Relaxed structures: C2/c SrGeO3(10-1) on R-3m Sb2Te3(0001)

1 cell of SrGeO3(10-1) on 6 of Sb2Te3(0001), with [010] along [10-10]; the film is strained by +2.6% and −4.5% in the plane and +0.7% along its normal. The learned potential PET-MAD placed the film on the substrate, for up to three pairs of terminations. DFT then relaxed up to 6 Å on each side of the interface, with the rest of the substrate held and the rest of the film rigid, and the same atoms of each slab alone.

The interface (24 Ge, 72 O, 36 Sb, 24 Sr and 54 Te atoms), relaxed in r2SCAN+rVV10:
210
Lattice="0 7.4168 0 -12.8462 0 0 0 0 64" pbc="T T F"
Te -12.841 0 7.03
Te -8.559 0 7.03
Te -4.277 0 7.03
Te -10.7 3.709 7.03
Te -6.418 3.709 7.03
Te -2.136 3.709 7.03
Sb -10.701 1.239 8.722
Sb -6.419 1.239 8.722
Sb -2.137 1.239 8.722
Sb -12.842 4.948 8.722
Sb -8.56 4.948 8.722
Sb -4.278 4.948 8.722
Te -12.844 2.474 10.694
Te -8.562 2.474 10.694
Te -4.28 2.474 10.694
Te -10.703 6.183 10.694
Te -6.421 6.183 10.694
Te -2.139 6.183 10.694
Sb -8.564 0 12.661
Sb -4.282 0 12.661
Sb 0 0 12.661
Sb -10.705 3.708 12.661
Sb -6.423 3.708 12.661
Sb -2.141 3.708 12.661
Te -10.705 1.236 14.363
Te -6.423 1.236 14.363
Te -2.141 1.236 14.363
Te -8.564 4.944 14.363
Te -4.282 4.944 14.363
Te 0 4.944 14.363
Te -8.564 2.472 17.391
Te -4.282 2.472 17.391
Te 0 2.472 17.391
Te -10.705 6.181 17.391
Te -6.423 6.181 17.391
Te -2.141 6.181 17.391
Sb -8.564 0 19.093
Sb -4.282 0 19.093
Sb 0 0 19.093
Sb -10.705 3.708 19.093
Sb -6.423 3.708 19.093
Sb -2.141 3.708 19.093
Te -10.705 1.236 21.066
Te -6.423 1.236 21.066
Te -2.141 1.236 21.066
Te -8.564 4.944 21.066
Te -4.282 4.944 21.066
Te 0 4.944 21.066
Sb -8.564 2.472 23.04
Sb -4.282 2.472 23.04
Sb 0 2.472 23.04
Sb -10.705 6.181 23.04
Sb -6.423 6.181 23.04
Sb -2.141 6.181 23.04
Te -8.564 0 24.741
Te -4.282 0 24.741
Te 0 0 24.741
Te -10.705 3.708 24.741
Te -6.423 3.708 24.741
Te -2.141 3.708 24.741
Te -10.705 1.236 27.77
Te -6.423 1.236 27.77
Te -2.141 1.236 27.77
Te -8.564 4.944 27.77
Te -4.282 4.944 27.77
Te 0 4.944 27.77
Sb -8.564 2.472 29.471
Sb -4.282 2.472 29.471
Sb 0 2.472 29.471
Sb -10.705 6.181 29.471
Sb -6.423 6.181 29.471
Sb -2.141 6.181 29.471
Te -6.425 3.691 31.38
Te -0.008 7.387 31.41
Te -8.545 0.017 31.467
Te -4.298 0.003 31.483
Te -10.718 3.724 31.478
Te -2.139 3.72 31.491
Sb -10.711 1.297 33.403
Sb -2.169 1.254 33.448
Sb -8.549 4.981 33.419
Sb -4.314 4.976 33.408
Sb -6.439 1.222 33.473
Sb -0.018 4.913 33.477
Te -12.843 2.446 35.15
Te -8.644 2.473 35.103
Te -10.616 6.194 35.073
Te -6.451 6.228 35.139
Te -2.233 6.153 35.086
Te -4.226 2.429 35.161
O -6.403 3.701 36.92
O 0 5.426 36.97
Sr -10.881 4.414 38.095
Sr -4.436 4.737 38.061
Ge -7.258 3.102 38.258
Ge -0.845 6.049 38.297
O -7.233 1.314 38.448
O -0.814 0.423 38.461
O -11.444 2.232 38.709
O -5.027 6.906 38.713
O -8.84 3.459 38.815
O -2.429 5.707 38.856
Ge -6.31 0.242 39.532
Ge -12.732 1.498 39.538
O -6.317 3.831 39.643
Sr -3.075 0.77 39.652
Sr -9.491 0.979 39.656
O -12.749 5.327 39.683
O -3.738 3.341 40.237
O -10.164 5.816 40.252
O -1.076 2.243 40.519
O -7.506 6.928 40.516
O -11.851 0.486 40.761
O -5.437 1.263 40.752
Ge -5.302 3.044 40.884
Ge -11.722 6.121 40.906
Sr -1.807 4.486 41.187
Sr -8.214 4.68 41.172
O -9.031 2.075 41.733
O -2.605 7.103 41.728
O -6.08 3.417 42.364
O -12.509 5.771 42.386
Sr -6.987 0.831 42.877
Sr -0.539 0.926 42.872
Ge -9.89 2.419 43.173
Ge -3.469 6.783 43.17
O -9.798 4.212 43.318
O -3.375 4.99 43.336
O -1.327 3.174 43.502
O -7.731 5.96 43.484
O -11.474 2.101 43.705
O -5.032 7.18 43.709
O -2.494 0.124 44.482
O -8.935 1.644 44.491
Ge -2.503 3.911 44.491
Sr -12.139 4.591 44.486
Sr -5.716 4.592 44.487
Ge -8.928 5.276 44.484
O -6.398 2.009 45.266
O -12.8 7.084 45.266
O -3.699 3.225 45.492
O -10.103 6.01 45.476
O -8.059 4.194 45.638
O -1.631 4.975 45.656
Ge -7.961 2.401 45.805
Ge -1.537 6.768 45.8
Sr -10.892 0.842 46.101
Sr -4.444 0.935 46.093
O -11.742 3.377 46.614
O -5.316 5.751 46.633
O -2.377 7.149 47.244
O -8.802 2.102 47.267
Sr -3.254 4.539 47.783
Sr -9.652 4.635 47.778
Ge -12.582 3.075 48.076
Ge -6.157 6.127 48.078
O -6.064 0.503 48.224
O -12.488 1.282 48.242
O -3.998 2.251 48.39
O -10.44 6.882 48.408
O -1.298 3.471 48.615
O -7.741 5.809 48.611
Ge -11.616 0.203 49.397
Sr -8.406 0.882 49.392
Sr -1.983 0.884 49.393
Ge -5.194 1.567 49.39
O -11.607 3.833 49.388
O -5.202 5.352 49.397
O -9.067 3.375 50.172
O -2.665 5.717 50.172
O -6.37 2.302 50.382
O -12.812 6.933 50.398
O -4.326 0.485 50.544
O -10.745 1.267 50.562
Ge -10.65 3.06 50.706
Ge -4.228 6.11 50.711
Sr -7.159 4.55 51.007
Sr -0.711 4.643 50.999
O -1.614 2.037 51.527
O -8.033 7.16 51.533
O -11.502 3.381 52.153
O -5.084 5.816 52.162
Sr -12.321 0.785 52.699
Sr -5.896 0.994 52.696
Ge -2.362 2.415 53.02
Ge -8.785 6.785 53.025
O -2.275 4.201 53.118
O -8.703 4.998 53.124
O -6.614 3.236 53.295
O -0.183 5.957 53.298
O -3.923 2.079 53.665
O -10.345 7.123 53.669
O -7.705 0.091 54.245
O -1.284 1.691 54.242
Sr -11.042 4.47 54.231
Sr -4.616 4.72 54.229
Ge -7.803 3.947 54.301
Ge -1.378 5.249 54.298
O -9.085 3.17 55.089
O -2.661 6.028 55.084
O -11.727 2.062 55.401
O -0.43 4.234 55.401
O -6.85 4.961 55.4
O -5.303 7.139 55.4
Ge -0.512 2.461 55.737
Ge -6.932 6.734 55.737
Sr -3.234 0.75 55.793
Sr -9.656 1.029 55.798
O -1.564 2.001 56.968
O -7.981 7.196 56.97

The strained slab of C2/c SrGeO3(10-1) alone (24 Ge, 72 O and 24 Sr atoms), relaxed in r2SCAN+rVV10:
120
Lattice="0 7.4168 0 -12.8462 0 0 0 0 33.6" pbc="T T F"
O -6.163 3.507 6.769
O -12.58 5.705 6.768
Sr -10.867 4.473 7.928
Sr -4.445 4.731 7.933
Ge -7.187 3.036 8.019
Ge -0.764 6.171 8.016
O -0.822 0.53 8.348
O -7.244 1.26 8.344
O -8.813 3.43 8.392
O -2.392 5.778 8.381
O -11.451 2.342 8.67
O -5.03 6.862 8.674
Ge -6.312 0.237 9.452
Sr -3.072 0.763 9.507
Sr -9.495 1.028 9.506
Ge -12.733 1.552 9.452
O -6.396 3.801 9.505
O -12.826 5.401 9.502
O -3.761 3.405 10.075
O -10.188 5.795 10.067
O -1.084 2.25 10.461
O -7.514 6.957 10.457
O -11.834 0.496 10.627
O -5.415 1.289 10.629
Ge -5.322 3.075 10.728
Ge -11.748 6.125 10.721
Sr -1.797 4.502 11.045
Sr -8.219 4.703 11.037
O -9.03 2.112 11.585
O -2.603 7.093 11.58
O -6.078 3.454 12.219
O -12.505 5.75 12.213
Sr -6.984 0.846 12.737
Sr -0.536 0.942 12.732
Ge -9.887 2.434 13.033
Ge -3.466 6.798 13.03
O -9.794 4.227 13.178
O -3.372 5.005 13.197
O -7.728 5.975 13.344
O -1.324 3.189 13.362
O -11.471 2.116 13.565
O -5.028 7.195 13.569
O -2.491 0.14 14.342
Sr -12.136 4.606 14.346
Sr -5.713 4.608 14.347
Ge -8.924 5.291 14.345
O -8.932 1.659 14.351
Ge -2.5 3.927 14.351
O -6.395 2.025 15.126
O -12.797 7.099 15.126
O -10.1 6.026 15.336
O -3.696 3.24 15.352
O -8.056 4.209 15.498
O -1.628 4.99 15.517
Ge -7.958 2.417 15.665
Ge -1.534 6.784 15.66
Sr -10.889 0.857 15.961
Sr -4.441 0.95 15.953
O -11.739 3.392 16.474
O -5.312 5.766 16.493
O -8.799 2.117 17.127
O -2.374 7.165 17.104
Sr -3.251 4.555 17.643
Sr -9.649 4.65 17.638
Ge -12.579 3.09 17.936
Ge -6.154 6.143 17.939
O -6.061 0.519 18.084
O -12.485 1.297 18.102
O -3.995 2.267 18.25
O -10.437 6.898 18.268
O -1.295 3.487 18.475
O -7.738 5.825 18.471
O -11.604 3.848 19.248
Ge -11.613 0.218 19.257
Sr -8.403 0.898 19.252
Sr -1.98 0.899 19.253
Ge -5.191 1.583 19.25
O -5.199 5.368 19.257
O -9.063 3.391 20.032
O -2.661 5.733 20.032
O -6.367 2.317 20.242
O -12.808 6.949 20.258
O -4.322 0.501 20.404
O -10.741 1.282 20.422
Ge -10.647 3.075 20.566
Ge -4.225 6.125 20.571
Sr -7.156 4.566 20.867
Sr -0.708 4.659 20.859
O -1.611 2.052 21.387
O -8.03 7.176 21.393
O -11.498 3.397 22.013
O -5.081 5.831 22.022
Sr -12.318 0.8 22.56
Sr -5.893 1.009 22.556
Ge -2.359 2.431 22.88
Ge -8.782 6.801 22.885
O -2.272 4.217 22.979
O -8.7 5.013 22.984
O -6.611 3.252 23.155
O -0.18 5.973 23.159
O -3.919 2.095 23.525
O -10.341 7.138 23.529
O -7.702 0.107 24.105
O -1.281 1.706 24.102
Sr -11.039 4.485 24.091
Sr -4.613 4.735 24.089
Ge -7.8 3.962 24.161
Ge -1.375 5.265 24.159
O -9.082 3.185 24.949
O -2.658 6.044 24.944
O -11.724 2.077 25.261
O -0.427 4.25 25.261
O -6.847 4.976 25.26
O -5.299 7.155 25.26
Ge -0.508 2.476 25.597
Ge -6.929 6.75 25.597
Sr -3.231 0.766 25.654
Sr -9.653 1.045 25.658
O -1.561 2.017 26.829
O -7.978 7.212 26.83
